Relaxed surfaces of UCo2Ge2 (I4/mmm)

Miller indices refer to the conventional cell with roughly a = 4.0 Å, c = 9.8 Å. A slab's termination, or an adsorbate's site, needn't be the most stable one. Unless it was free, the lattice is the bulk crystal's, which may come from another functional.

A (001) slab (4 Co, 4 Ge and 2 U atoms, net moment 1.4 μB), relaxed in r2SCAN with the first 5 atoms held:
10
Lattice="4.1164 0 0 0 4.1164 0 0 0 23.6231" pbc="T T F"
U 0 0 6.833
Ge 2.058 2.058 7.532
Co 2.058 0 8.823
Co 0 2.058 8.823
Ge 0 0 9.936
U 2.058 2.058 11.095
Ge 0 0 12.448
Co 2.058 0 13.479
Co 0 2.058 13.479
Ge 2.058 2.058 14.534

A (001) slab (4 Co, 4 Ge and 2 U atoms, net moment 0.9 μB), relaxed in r2SCAN with the first 5 atoms held:
10
Lattice="4.1164 0 0 0 4.1164 0 0 0 23.6231" pbc="T T F"
Ge 2.058 2.058 6.563
Co 2.058 0 7.628
Co 0 2.058 7.628
Ge 0 0 8.685
U 2.058 2.058 9.936
Ge 0 0 11.135
Co 2.058 0 12.339
Co 0 2.058 12.339
Ge 2.058 2.058 13.635
U 0 0 14.234

A (001) slab with Cl added as an adsorbate (1 Cl, 16 Co, 16 Ge and 8 U atoms, net moment 4.2 μB), relaxed in r2SCAN with the first 20 atoms held:
41
Lattice="8.2329 0 0 0 8.2329 0 0 0 23.6231" pbc="T T F"
Ge 2.058 2.058 6.563
Ge 6.175 2.058 6.563
Ge 2.058 6.175 6.563
Ge 6.175 6.175 6.563
Co 2.058 0 7.628
Co 6.175 0 7.628
Co 0 2.058 7.628
Co 4.116 2.058 7.628
Co 2.058 4.116 7.628
Co 6.175 4.116 7.628
Co 0 6.175 7.628
Co 4.116 6.175 7.628
Ge 0 0 8.685
Ge 4.116 0 8.685
Ge 0 4.116 8.685
Ge 4.116 4.116 8.685
U 2.058 2.058 9.936
U 6.175 2.058 9.936
U 2.058 6.175 9.936
U 6.175 6.175 9.936
Ge 4.116 4.142 11.137
Ge 4.116 8.205 11.137
Ge 0 4.128 11.154
Ge -0.001 8.224 11.153
Co 4.105 2.058 12.237
Co 8.227 2.059 12.285
Co 2.065 4.134 12.321
Co 6.169 4.144 12.313
Co 0.004 6.178 12.309
Co 2.064 8.212 12.321
Co 6.169 8.204 12.314
Co 4.13 6.174 12.381
Ge 2.073 2.057 13.495
Ge 6.135 2.057 13.48
Ge 2.009 6.172 13.633
Ge 6.241 6.174 13.638
U 4.112 4.124 14.256
U 4.109 8.222 14.254
U 0 0.098 14.377
U 8.231 4.016 14.38
Cl 8.189 2.048 16.501

A (001) slab (16 Co, 16 Ge and 8 U atoms, net moment 4 μB), relaxed in r2SCAN with the first 20 atoms held:
40
Lattice="8.2329 0 0 0 8.2329 0 0 0 23.6231" pbc="T T F"
Ge 2.058 2.058 6.563
Ge 6.175 2.058 6.563
Ge 2.058 6.175 6.563
Ge 6.175 6.175 6.563
Co 2.058 0 7.628
Co 6.175 0 7.628
Co 0 2.058 7.628
Co 4.116 2.058 7.628
Co 2.058 4.116 7.628
Co 6.175 4.116 7.628
Co 0 6.175 7.628
Co 4.116 6.175 7.628
Ge 0 0 8.685
Ge 4.116 0 8.685
Ge 0 4.116 8.685
Ge 4.116 4.116 8.685
U 2.058 2.058 9.936
U 6.175 2.058 9.936
U 2.058 6.175 9.936
U 6.175 6.175 9.936
Ge 4.115 -0.001 11.135
Ge 8.231 0.001 11.136
Ge 4.116 4.116 11.135
Ge 8.231 4.117 11.135
Co 2.057 0 12.317
Co 6.172 0.001 12.315
Co 4.098 2.058 12.317
Co 8.214 2.059 12.315
Co 2.057 4.117 12.316
Co 6.173 4.117 12.315
Co 0.015 6.175 12.309
Co 4.13 6.175 12.318
Ge 2.034 2.058 13.598
Ge 6.153 2.06 13.6
Ge 2.076 6.175 13.595
Ge 6.196 6.175 13.595
U 4.116 0.001 14.264
U 8.231 0.003 14.263
U 0.001 4.118 14.263
U 4.115 4.114 14.263
